Relaxed structures from a DFT study of Pd on Ru's site at the coherent twin boundary on (111) in Ru (Fm-3m)

They can include metastable forms and reference structures, such as a clean host or a free molecule. Learned potentials proposed many of the starting structures, and made any amorphous part.

A guest at one site (PdRu191), relaxed in r2SCAN:
192
Lattice="8.0305 -4.6364 0 0 9.2729 0 0 0 34.8831" pbc="T T T"
Ru 4.014 -2.317 0.036
Ru 6.694 -2.318 0.036
Ru 2.677 -0.001 0.037
Ru 5.355 -0.001 0.041
Ru 1.338 2.319 0.037
Ru 4.016 2.319 0.037
Ru 6.691 2.319 0.036
Ru 0 4.635 0.036
Ru 2.677 4.638 0.041
Ru 5.353 4.635 0.036
Ru 8.029 4.636 0.041
Ru 1.34 6.956 0.036
Ru 5.354 -3.091 2.235
Ru 8.029 -3.09 2.227
Ru 4.015 -0.775 2.227
Ru 6.683 -0.768 2.22
Ru 2.677 1.545 2.225
Ru 5.356 1.547 2.227
Ru 1.337 3.865 2.227
Ru 4.017 3.865 2.227
Ru 6.701 3.869 2.22
Ru 0 6.182 2.235
Ru 2.677 6.172 2.22
Ru 1.339 8.498 2.227
Ru 2.677 -1.536 4.412
Ru 5.358 -1.55 4.392
Ru 1.341 0.774 4.392
Ru 4.013 0.774 4.392
Ru 6.698 0.772 4.392
Ru 0.009 3.086 4.412
Ru 2.677 3.088 4.392
Ru 5.345 3.086 4.412
Ru 8.027 3.086 4.392
Ru 1.337 5.415 4.392
Ru 4.017 5.415 4.392
Ru 6.686 5.408 4.392
Ru 4.011 -2.315 6.622
Ru 6.697 -2.316 6.622
Ru 0.002 0.001 6.627
Ru 2.677 -0.04 6.569
Ru 5.351 0.001 6.627
Ru 1.304 2.338 6.569
Ru 4.05 2.338 6.569
Ru 6.687 2.321 6.622
Ru 0 4.631 6.622
Ru 2.677 4.634 6.627
Ru 5.354 4.631 6.622
Ru 1.343 6.957 6.622
Ru 5.354 -3.091 8.762
Ru 8.022 -3.087 8.762
Ru 4.016 -0.782 8.762
Ru 6.691 -0.772 8.762
Pd 2.677 1.545 8.762
Ru 5.362 1.55 8.762
Ru 1.331 3.869 8.762
Ru 4.023 3.869 8.762
Ru 6.693 3.864 8.762
Ru 0 6.182 8.762
Ru 2.677 6.181 8.762
Ru 1.338 8.491 8.762
Ru 4.011 -2.315 10.901
Ru 6.697 -2.316 10.901
Ru 0.002 0.001 10.896
Ru 5.351 0.001 10.896
Ru 6.687 2.321 10.901
Ru 0 4.631 10.901
Ru 2.677 4.634 10.896
Ru 5.354 4.631 10.901
Ru 1.343 6.957 10.901
Ru 2.677 -0.04 10.954
Ru 1.304 2.338 10.954
Ru 4.05 2.338 10.954
Ru 2.677 -1.536 13.112
Ru 5.358 -1.55 13.131
Ru 1.341 0.774 13.131
Ru 4.013 0.774 13.131
Ru 6.698 0.772 13.131
Ru 0.009 3.086 13.112
Ru 2.677 3.088 13.131
Ru 5.345 3.086 13.112
Ru 8.027 3.086 13.131
Ru 1.337 5.415 13.131
Ru 4.017 5.415 13.131
Ru 6.686 5.408 13.131
Ru 5.354 -3.091 15.289
Ru 8.029 -3.09 15.296
Ru 4.015 -0.775 15.296
Ru 6.683 -0.768 15.303
Ru 2.677 1.545 15.298
Ru 5.356 1.547 15.296
Ru 1.337 3.865 15.296
Ru 4.017 3.865 15.296
Ru 6.701 3.869 15.303
Ru 0 6.182 15.289
Ru 2.677 6.172 15.303
Ru 1.339 8.498 15.296
Ru 4.014 -2.317 17.487
Ru 6.694 -2.318 17.487
Ru 2.677 -0.001 17.486
Ru 5.355 -0.001 17.482
Ru 1.338 2.319 17.486
Ru 4.016 2.319 17.486
Ru 6.691 2.319 17.487
Ru 0 4.635 17.487
Ru 2.677 4.638 17.482
Ru 5.353 4.635 17.487
Ru 8.029 4.636 17.482
Ru 1.34 6.956 17.487
Ru 6.692 -3.863 19.677
Ru 2.677 -1.546 19.674
Ru 5.353 -1.545 19.677
Ru 1.339 0.773 19.675
Ru 4.015 0.773 19.675
Ru 6.692 0.773 19.677
Ru 0 3.091 19.674
Ru 2.677 3.09 19.675
Ru 5.354 3.091 19.674
Ru 1.338 5.409 19.677
Ru 4.015 5.409 19.677
Ru 0 7.728 19.677
Ru 5.354 -3.091 21.841
Ru 1.338 -0.773 21.842
Ru 4.015 -0.773 21.842
Ru 6.692 -0.773 21.841
Ru 0 1.545 21.842
Ru 2.677 1.545 21.844
Ru 5.353 1.545 21.842
Ru 1.339 3.864 21.842
Ru 4.015 3.864 21.842
Ru 6.692 3.864 21.841
Ru 0 6.182 21.841
Ru 2.677 6.182 21.841
Ru 4.016 -2.319 24.066
Ru 6.691 -2.319 24.066
Ru 0 0 24.066
Ru 2.677 0.001 24.066
Ru 5.354 0 24.066
Ru 1.339 2.318 24.066
Ru 4.014 2.318 24.066
Ru 6.693 2.318 24.066
Ru 0 4.637 24.066
Ru 2.677 4.637 24.066
Ru 5.354 4.637 24.066
Ru 1.338 6.954 24.066
Ru 6.692 -3.864 26.203
Ru 2.677 -1.546 26.203
Ru 5.354 -1.545 26.203
Ru 1.338 0.773 26.203
Ru 4.016 0.773 26.203
Ru 6.692 0.773 26.203
Ru 0 3.091 26.203
Ru 2.677 3.091 26.203
Ru 5.354 3.091 26.203
Ru 1.339 5.409 26.203
Ru 4.015 5.409 26.203
Ru 0 7.728 26.203
Ru 4.016 -2.319 28.34
Ru 6.691 -2.319 28.34
Ru 0 0 28.34
Ru 2.677 0.001 28.34
Ru 5.354 0 28.34
Ru 1.339 2.318 28.34
Ru 4.014 2.318 28.34
Ru 6.693 2.318 28.34
Ru 0 4.637 28.34
Ru 2.677 4.637 28.34
Ru 5.354 4.637 28.34
Ru 1.338 6.954 28.34
Ru 5.354 -3.091 30.566
Ru 1.338 -0.773 30.565
Ru 4.015 -0.773 30.565
Ru 6.692 -0.773 30.566
Ru 0 1.545 30.565
Ru 2.677 1.545 30.562
Ru 5.353 1.545 30.565
Ru 1.339 3.864 30.565
Ru 4.015 3.864 30.565
Ru 6.692 3.864 30.566
Ru 0 6.182 30.566
Ru 2.677 6.182 30.566
Ru 6.692 -3.863 32.729
Ru 2.677 -1.546 32.732
Ru 5.353 -1.545 32.729
Ru 1.339 0.773 32.732
Ru 4.015 0.773 32.732
Ru 6.692 0.773 32.729
Ru 0 3.091 32.732
Ru 2.677 3.09 32.732
Ru 5.354 3.091 32.732
Ru 1.338 5.409 32.729
Ru 4.015 5.409 32.729
Ru 0 7.728 32.729

A guest at one site (PdRu191), relaxed in r2SCAN:
192
Lattice="8.0305 -4.6364 0 0 9.2729 0 0 0 34.8831" pbc="T T T"
Ru 4.011 -2.316 0.032
Ru 6.692 -2.317 0.037
Ru 0 0 0.038
Ru 2.678 -0.001 0.037
Ru 5.354 0 0.045
Ru 1.338 2.319 0.037
Ru 4.02 2.321 0.032
Ru 6.691 2.318 0.037
Ru 0 4.631 0.032
Ru 2.677 4.636 0.045
Ru 5.353 4.636 0.037
Ru 1.34 6.954 0.037
Ru 5.356 -3.092 2.238
Ru 1.338 -0.772 2.229
Ru 4.018 -0.772 2.226
Ru 6.69 -0.77 2.226
Ru 0 1.545 2.229
Ru 2.675 1.544 2.238
Ru 5.353 1.543 2.226
Ru 1.34 3.866 2.226
Ru 4.012 3.864 2.226
Ru 6.693 3.864 2.229
Ru 0 6.184 2.238
Ru 2.678 6.179 2.226
Ru 6.675 -3.854 4.367
Ru 5.356 -1.55 4.394
Ru 2.671 -1.542 4.407
Ru 1.355 0.783 4.367
Ru 4.01 0.773 4.394
Ru 6.695 0.777 4.394
Ru 0 3.084 4.407
Ru 2.674 3.086 4.394
Ru 5.36 3.095 4.407
Ru 1.335 5.414 4.394
Ru 4.021 5.409 4.394
Ru 0 7.708 4.367
Ru 4.013 -2.317 6.625
Ru 6.68 -2.278 6.622
Pd 0 0 6.584
Ru 2.718 -0.009 6.622
Ru 5.354 0 6.631
Ru 4.017 2.319 6.625
Ru 6.664 2.287 6.622
Ru 1.351 2.358 6.622
Ru 0 4.634 6.625
Ru 2.677 4.636 6.631
Ru 5.313 4.627 6.622
Ru 1.367 6.924 6.622
Ru 5.359 -3.094 8.759
Ru 1.336 -0.771 8.781
Ru 4.017 -0.773 8.768
Ru 6.692 -0.771 8.768
Ru 0 1.542 8.781
Ru 2.672 1.542 8.759
Ru 5.353 1.544 8.768
Ru 1.339 3.865 8.768
Ru 4.014 3.864 8.768
Ru 6.695 3.865 8.781
Ru 0 6.188 8.759
Ru 2.678 6.181 8.768
Ru 4.015 -2.318 10.896
Ru 6.701 -2.313 10.905
Ru 0 0 10.919
Ru 2.677 -0.011 10.905
Ru 5.354 0 10.904
Ru 1.329 2.324 10.905
Ru 4.015 2.318 10.896
Ru 6.683 2.323 10.905
Ru 0 4.636 10.896
Ru 2.677 4.636 10.904
Ru 5.354 4.626 10.905
Ru 1.348 6.96 10.905
Ru 6.688 -3.861 13.13
Ru 2.675 -1.545 13.125
Ru 5.354 -1.547 13.129
Ru 1.343 0.775 13.13
Ru 4.013 0.773 13.129
Ru 6.694 0.774 13.129
Ru 0 3.089 13.125
Ru 2.676 3.089 13.129
Ru 5.355 3.092 13.125
Ru 1.337 5.41 13.129
Ru 4.017 5.41 13.129
Ru 0 7.722 13.13
Ru 5.353 -3.09 15.295
Ru 1.338 -0.773 15.293
Ru 4.014 -0.772 15.295
Ru 6.692 -0.774 15.295
Ru 0 1.545 15.293
Ru 2.678 1.546 15.295
Ru 5.355 1.546 15.295
Ru 1.339 3.863 15.295
Ru 4.016 3.864 15.295
Ru 6.692 3.864 15.293
Ru 0 6.181 15.295
Ru 2.676 6.182 15.295
Ru 4.016 -2.319 17.485
Ru 6.692 -2.318 17.484
Ru 0 0 17.484
Ru 2.677 0 17.484
Ru 5.354 0 17.484
Ru 1.339 2.318 17.484
Ru 4.015 2.318 17.485
Ru 6.692 2.318 17.484
Ru 0 4.637 17.485
Ru 2.677 4.636 17.484
Ru 5.353 4.637 17.484
Ru 1.338 6.954 17.484
Ru 6.693 -3.864 19.675
Ru 2.676 -1.545 19.675
Ru 5.354 -1.546 19.675
Ru 1.338 0.772 19.675
Ru 4.015 0.773 19.675
Ru 6.692 0.773 19.675
Ru 0 3.09 19.675
Ru 2.677 3.091 19.675
Ru 5.354 3.091 19.675
Ru 1.338 5.409 19.675
Ru 4.015 5.409 19.675
Ru 0 7.728 19.675
Ru 5.354 -3.091 21.84
Ru 1.339 -0.773 21.84
Ru 4.015 -0.773 21.84
Ru 6.692 -0.773 21.84
Ru 0 1.546 21.84
Ru 2.677 1.545 21.84
Ru 5.354 1.545 21.84
Ru 1.338 3.864 21.84
Ru 4.015 3.864 21.84
Ru 6.692 3.863 21.84
Ru 0 6.182 21.84
Ru 2.677 6.182 21.84
Ru 4.016 -2.318 24.066
Ru 6.692 -2.319 24.066
Ru 0 0 24.066
Ru 2.677 0 24.066
Ru 5.354 0 24.065
Ru 1.339 2.318 24.066
Ru 4.015 2.318 24.066
Ru 6.692 2.318 24.066
Ru 0 4.637 24.066
Ru 2.677 4.636 24.065
Ru 5.354 4.637 24.066
Ru 1.338 6.955 24.066
Ru 6.692 -3.864 26.203
Ru 2.677 -1.545 26.203
Ru 5.354 -1.545 26.203
Ru 1.338 0.773 26.203
Ru 4.015 0.773 26.203
Ru 6.692 0.773 26.203
Ru 0 3.091 26.203
Ru 2.677 3.091 26.203
Ru 5.354 3.091 26.203
Ru 1.339 5.409 26.203
Ru 4.015 5.409 26.203
Ru 0 7.727 26.203
Ru 4.015 -2.318 28.34
Ru 6.692 -2.318 28.339
Ru 0 0 28.34
Ru 2.677 0 28.339
Ru 5.354 0 28.34
Ru 1.338 2.318 28.339
Ru 4.015 2.318 28.34
Ru 6.692 2.318 28.339
Ru 0 4.636 28.34
Ru 2.677 4.636 28.34
Ru 5.354 4.636 28.339
Ru 1.338 6.955 28.339
Ru 5.354 -3.091 30.566
Ru 1.338 -0.773 30.564
Ru 4.015 -0.773 30.565
Ru 6.692 -0.773 30.565
Ru 0 1.545 30.564
Ru 2.677 1.546 30.566
Ru 5.354 1.545 30.565
Ru 1.339 3.864 30.565
Ru 4.015 3.864 30.565
Ru 6.692 3.864 30.564
Ru 0 6.182 30.566
Ru 2.677 6.182 30.565
Ru 6.692 -3.863 32.73
Ru 2.677 -1.545 32.734
Ru 5.354 -1.547 32.729
Ru 1.339 0.773 32.73
Ru 4.014 0.774 32.729
Ru 6.693 0.773 32.729
Ru 0 3.091 32.734
Ru 2.677 3.09 32.729
Ru 5.354 3.091 32.734
Ru 1.337 5.41 32.729
Ru 4.016 5.41 32.729
Ru 0 7.727 32.73

A guest at one site (PdRu191), relaxed in r2SCAN:
192
Lattice="8.0305 -4.6364 0 0 9.2729 0 0 0 34.8831" pbc="T T T"
Ru 0.001 0.001 0.038
Ru 2.675 0.001 0.038
Ru 5.36 -0.001 0.034
Ru 8.028 0.006 0.034
Ru 1.338 2.317 0.038
Ru 6.688 2.313 0.034
Ru 2.679 4.643 0.034
Ru 5.347 4.636 0.034
Ru 4.019 6.949 0.034
Ru 6.698 -2.322 0.052
Ru 4.009 2.315 0.052
Ru 1.338 6.962 0.052
Ru 5.358 -3.09 2.227
Ru 8.012 -3.08 2.201
Ru 4.007 -0.768 2.242
Ru 6.693 -0.777 2.227
Ru 5.35 1.546 2.227
Ru 2.696 1.556 2.201
Ru 1.338 3.854 2.242
Ru 4.014 3.86 2.227
Ru 6.701 3.869 2.242
Ru 0.003 6.185 2.227
Ru 2.674 6.185 2.227
Ru 1.338 8.479 2.201
Ru 5.353 -1.545 4.396
Ru 8.01 -1.514 4.398
Pd 1.338 0.773 4.418
Ru 4.052 0.775 4.398
Ru 6.692 0.773 4.395
Ru 2.697 3.122 4.398
Ru 5.354 3.091 4.396
Ru 8.014 3.058 4.398
Ru 1.338 5.408 4.396
Ru 4.015 5.409 4.395
Ru 6.655 5.411 4.398
Ru 2.694 7.694 4.398
Ru 4.012 -2.312 6.628
Ru 6.701 -2.323 6.619
Ru 5.347 0 6.628
Ru 4.006 2.313 6.619
Ru 6.695 2.324 6.628
Ru 0.004 4.631 6.628
Ru 2.673 4.631 6.628
Ru 5.361 4.636 6.628
Ru 1.338 6.965 6.619
Ru 2.699 -0.013 6.652
Ru 1.338 2.344 6.652
Ru 8.008 4.624 6.652
Ru 5.354 -3.09 8.765
Ru 8.029 -3.09 8.763
Ru 4.017 -0.774 8.76
Ru 6.691 -0.773 8.765
Ru 2.678 1.546 8.763
Ru 5.354 1.547 8.765
Ru 1.338 3.865 8.76
Ru 4.016 3.863 8.765
Ru 6.691 3.863 8.76
Ru 0.001 6.181 8.765
Ru 2.676 6.181 8.765
Ru 1.338 8.499 8.763
Ru 6.693 -2.319 10.897
Ru 0.002 0.001 10.904
Ru 2.675 0.001 10.904
Ru 5.356 0.004 10.903
Ru 8.026 -0.001 10.903
Ru 1.338 2.316 10.904
Ru 4.014 2.318 10.897
Ru 6.695 2.314 10.903
Ru 2.681 4.636 10.903
Ru 5.352 4.641 10.903
Ru 1.338 6.956 10.897
Ru 4.013 6.951 10.903
Ru 2.678 -1.545 13.127
Ru 5.352 -1.544 13.129
Ru 1.338 0.773 13.125
Ru 4.015 0.771 13.127
Ru 6.692 0.773 13.126
Ru 0.002 3.092 13.127
Ru 2.675 3.092 13.127
Ru 5.356 3.092 13.129
Ru 8.029 3.092 13.127
Ru 1.338 5.407 13.129
Ru 4.015 5.409 13.126
Ru 6.692 5.407 13.127
Ru 5.354 -3.091 15.293
Ru 1.338 -0.773 15.293
Ru 4.016 -0.773 15.291
Ru 6.692 -0.773 15.293
Ru -0.001 1.546 15.293
Ru 2.678 1.546 15.293
Ru 5.353 1.546 15.293
Ru 1.338 3.864 15.291
Ru 4.015 3.863 15.293
Ru 6.692 3.863 15.291
Ru 0.001 6.182 15.293
Ru 2.676 6.182 15.293
Ru 4.015 -2.319 17.483
Ru 6.692 -2.318 17.483
Ru 0.001 0 17.484
Ru 2.676 0 17.484
Ru 5.354 0 17.483
Ru 1.338 2.318 17.484
Ru 4.015 2.318 17.483
Ru 6.692 2.318 17.483
Ru -0.001 4.636 17.483
Ru 2.677 4.636 17.483
Ru 5.353 4.637 17.483
Ru 1.338 6.955 17.483
Ru 6.692 -3.864 19.674
Ru 2.677 -1.546 19.674
Ru 5.354 -1.545 19.674
Ru 1.338 0.773 19.673
Ru 4.015 0.772 19.674
Ru 6.692 0.773 19.674
Ru 0 3.091 19.674
Ru 2.677 3.091 19.674
Ru 5.354 3.091 19.674
Ru 1.338 5.409 19.674
Ru 4.015 5.409 19.674
Ru 0 7.727 19.674
Ru 5.354 -3.091 21.839
Ru 1.338 -0.773 21.839
Ru 4.015 -0.773 21.839
Ru 6.692 -0.773 21.839
Ru 0 1.545 21.839
Ru 2.677 1.545 21.839
Ru 5.353 1.546 21.839
Ru 1.338 3.864 21.839
Ru 4.015 3.863 21.839
Ru 6.692 3.864 21.839
Ru 0 6.182 21.839
Ru 2.677 6.182 21.839
Ru 4.015 -2.318 24.065
Ru 6.692 -2.318 24.065
Ru 0 0 24.065
Ru 2.677 0 24.065
Ru 5.354 0 24.065
Ru 1.338 2.318 24.065
Ru 4.015 2.318 24.065
Ru 6.692 2.318 24.065
Ru 0 4.636 24.065
Ru 2.677 4.636 24.065
Ru 5.354 4.637 24.065
Ru 1.338 6.955 24.065
Ru 6.692 -3.863 26.202
Ru 2.677 -1.546 26.202
Ru 5.354 -1.546 26.202
Ru 1.338 0.773 26.201
Ru 4.015 0.773 26.202
Ru 6.692 0.773 26.202
Ru 0 3.091 26.202
Ru 2.677 3.091 26.202
Ru 5.353 3.091 26.202
Ru 1.338 5.41 26.202
Ru 4.015 5.409 26.202
Ru 0 7.727 26.202
Ru 4.015 -2.318 28.339
Ru 6.692 -2.318 28.341
Ru 0.001 0 28.339
Ru 2.676 0 28.339
Ru 5.354 0 28.339
Ru 1.338 2.317 28.339
Ru 4.016 2.319 28.341
Ru 6.692 2.318 28.339
Ru 0 4.636 28.339
Ru 2.677 4.636 28.339
Ru 5.354 4.636 28.339
Ru 1.338 6.954 28.341
Ru 5.355 -3.09 30.563
Ru 1.338 -0.773 30.564
Ru 4.015 -0.773 30.568
Ru 6.692 -0.774 30.563
Ru 0 1.546 30.564
Ru 2.677 1.546 30.564
Ru 5.353 1.546 30.563
Ru 1.338 3.864 30.568
Ru 4.015 3.862 30.563
Ru 6.692 3.864 30.568
Ru 0.001 6.182 30.563
Ru 2.676 6.182 30.563
Ru 6.692 -3.864 32.73
Ru 2.677 -1.545 32.73
Ru 5.348 -1.542 32.724
Ru 1.338 0.773 32.729
Ru 4.016 0.772 32.73
Ru 6.692 0.773 32.739
Ru 0 3.091 32.73
Ru 2.677 3.091 32.73
Ru 5.359 3.094 32.724
Ru 1.338 5.403 32.724
Ru 4.015 5.409 32.739
Ru 0 7.727 32.73

A guest at one site (PdRu191), relaxed in r2SCAN:
192
Lattice="8.0305 -4.6364 0 0 9.2729 0 0 0 34.8831" pbc="T T T"
Ru 4.013 -2.314 0.037
Ru 6.697 -2.318 0.037
Ru 0.006 0.004 0.046
Ru 2.677 -0.021 0.011
Ru 5.348 0.004 0.046
Ru 1.32 2.329 0.011
Ru 4.034 2.329 0.011
Ru 6.687 2.318 0.037
Ru 0.003 4.632 0.037
Ru 2.677 4.629 0.046
Ru 5.351 4.632 0.037
Ru 1.341 6.959 0.037
Ru 5.354 -3.091 2.231
Ru 7.995 -3.092 2.232
Ru 4.034 -0.803 2.232
Ru 6.692 -0.773 2.233
Pd 2.677 1.545 2.225
Ru 5.389 1.545 2.232
Ru 1.321 3.895 2.232
Ru 4.033 3.895 2.232
Ru 6.692 3.864 2.233
Ru 0 6.182 2.231
Ru 2.677 6.182 2.233
Ru 1.32 8.47 2.232
Ru 6.699 -3.865 4.403
Ru 2.677 -1.539 4.388
Ru 5.351 -1.539 4.403
Ru 1.32 0.762 4.43
Ru 4.034 0.762 4.43
Ru 6.686 0.772 4.403
Ru 0.006 3.088 4.388
Ru 2.677 3.112 4.43
Ru 5.348 3.088 4.388
Ru 1.342 5.404 4.403
Ru 4.011 5.404 4.403
Ru 0.002 7.733 4.403
Ru 6.684 -2.319 6.629
Ru 0.007 0.004 6.613
Ru 2.677 0.004 6.627
Ru 5.347 0.004 6.613
Ru 8.027 0.007 6.629
Ru 1.342 2.316 6.627
Ru 4.012 2.316 6.627
Ru 6.7 2.318 6.629
Ru 2.677 4.629 6.613
Ru 5.357 4.643 6.629
Ru 1.334 6.948 6.629
Ru 4.02 6.948 6.629
Ru 5.354 -3.091 8.759
Ru 8.03 -3.092 8.764
Ru 4.016 -0.773 8.764
Ru 6.693 -0.773 8.768
Ru 2.677 1.545 8.766
Ru 5.355 1.545 8.764
Ru 1.339 3.865 8.764
Ru 4.015 3.865 8.764
Ru 6.691 3.863 8.768
Ru 0 6.182 8.759
Ru 2.677 6.183 8.768
Ru 1.337 8.5 8.764
Ru 4.013 -2.317 10.903
Ru 6.695 -2.317 10.903
Ru 2.677 -0.002 10.902
Ru 5.355 0 10.898
Ru 1.337 2.319 10.902
Ru 4.017 2.319 10.902
Ru 6.69 2.32 10.903
Ru 0 4.634 10.903
Ru 2.677 4.637 10.898
Ru 5.354 4.634 10.903
Ru 8.03 4.636 10.898
Ru 1.341 6.956 10.903
Ru 6.691 -3.863 13.127
Ru 2.677 -1.545 13.125
Ru 5.354 -1.547 13.127
Ru 1.339 0.773 13.127
Ru 4.014 0.773 13.127
Ru 6.693 0.773 13.127
Ru 0 3.091 13.125
Ru 2.677 3.09 13.127
Ru 5.354 3.091 13.125
Ru 1.337 5.41 13.127
Ru 4.016 5.41 13.127
Ru 0 7.726 13.127
Ru 5.354 -3.091 15.292
Ru 1.338 -0.772 15.293
Ru 4.016 -0.772 15.293
Ru 6.692 -0.773 15.293
Ru 0 1.545 15.293
Ru 2.677 1.545 15.291
Ru 5.354 1.545 15.293
Ru 1.339 3.864 15.293
Ru 4.015 3.864 15.293
Ru 6.693 3.864 15.293
Ru 0 6.182 15.292
Ru 2.677 6.181 15.293
Ru 4.015 -2.318 17.483
Ru 6.692 -2.318 17.483
Ru 0 0 17.483
Ru 2.677 0 17.483
Ru 5.354 0 17.483
Ru 1.338 2.318 17.483
Ru 4.015 2.318 17.483
Ru 6.692 2.318 17.483
Ru 0 4.637 17.483
Ru 2.677 4.636 17.483
Ru 5.354 4.637 17.483
Ru 1.338 6.955 17.483
Ru 6.692 -3.864 19.673
Ru 2.677 -1.545 19.674
Ru 5.354 -1.545 19.673
Ru 1.338 0.773 19.674
Ru 4.015 0.773 19.674
Ru 6.692 0.773 19.673
Ru 0 3.091 19.674
Ru 2.677 3.091 19.674
Ru 5.354 3.091 19.674
Ru 1.338 5.409 19.673
Ru 4.015 5.409 19.673
Ru 0 7.727 19.673
Ru 5.354 -3.091 21.84
Ru 1.339 -0.773 21.839
Ru 4.015 -0.773 21.839
Ru 6.692 -0.773 21.839
Ru 0 1.546 21.839
Ru 2.677 1.545 21.84
Ru 5.354 1.546 21.839
Ru 1.338 3.864 21.839
Ru 4.015 3.864 21.839
Ru 6.692 3.864 21.839
Ru 0 6.182 21.84
Ru 2.677 6.182 21.839
Ru 4.016 -2.319 24.064
Ru 6.691 -2.319 24.064
Ru 0 0 24.064
Ru 2.677 0.001 24.064
Ru 5.353 0 24.064
Ru 1.339 2.318 24.064
Ru 4.014 2.318 24.064
Ru 6.693 2.318 24.064
Ru 0 4.637 24.064
Ru 2.677 4.636 24.064
Ru 5.354 4.637 24.064
Ru 1.338 6.954 24.064
Ru 6.693 -3.864 26.201
Ru 2.677 -1.545 26.203
Ru 5.354 -1.545 26.201
Ru 1.339 0.773 26.202
Ru 4.015 0.773 26.202
Ru 6.692 0.773 26.201
Ru 0 3.091 26.203
Ru 2.677 3.091 26.202
Ru 5.354 3.091 26.203
Ru 1.339 5.409 26.201
Ru 4.015 5.409 26.201
Ru 0 7.728 26.201
Ru 4.014 -2.318 28.337
Ru 6.693 -2.317 28.337
Ru 2.677 -0.001 28.339
Ru 5.355 -0.001 28.343
Ru 1.338 2.319 28.339
Ru 4.016 2.319 28.339
Ru 6.691 2.319 28.337
Ru 0 4.635 28.337
Ru 2.677 4.638 28.343
Ru 5.354 4.635 28.337
Ru 8.03 4.636 28.343
Ru 1.34 6.955 28.337
Ru 5.354 -3.091 30.57
Ru 1.339 -0.773 30.564
Ru 4.015 -0.773 30.564
Ru 6.689 -0.771 30.559
Ru 0 1.546 30.564
Ru 2.677 1.545 30.563
Ru 5.354 1.546 30.564
Ru 1.338 3.864 30.564
Ru 4.016 3.864 30.564
Ru 6.696 3.866 30.559
Ru 0 6.182 30.57
Ru 2.677 6.178 30.559
Ru 2.677 -1.539 32.741
Ru 5.357 -1.549 32.728
Ru 1.339 0.773 32.731
Ru 4.014 0.773 32.731
Ru 6.697 0.772 32.728
Ru 0.005 3.088 32.741
Ru 2.677 3.09 32.731
Ru 5.348 3.088 32.741
Ru 8.027 3.087 32.728
Ru 1.337 5.414 32.728
Ru 4.017 5.414 32.728
Ru 6.687 5.408 32.728
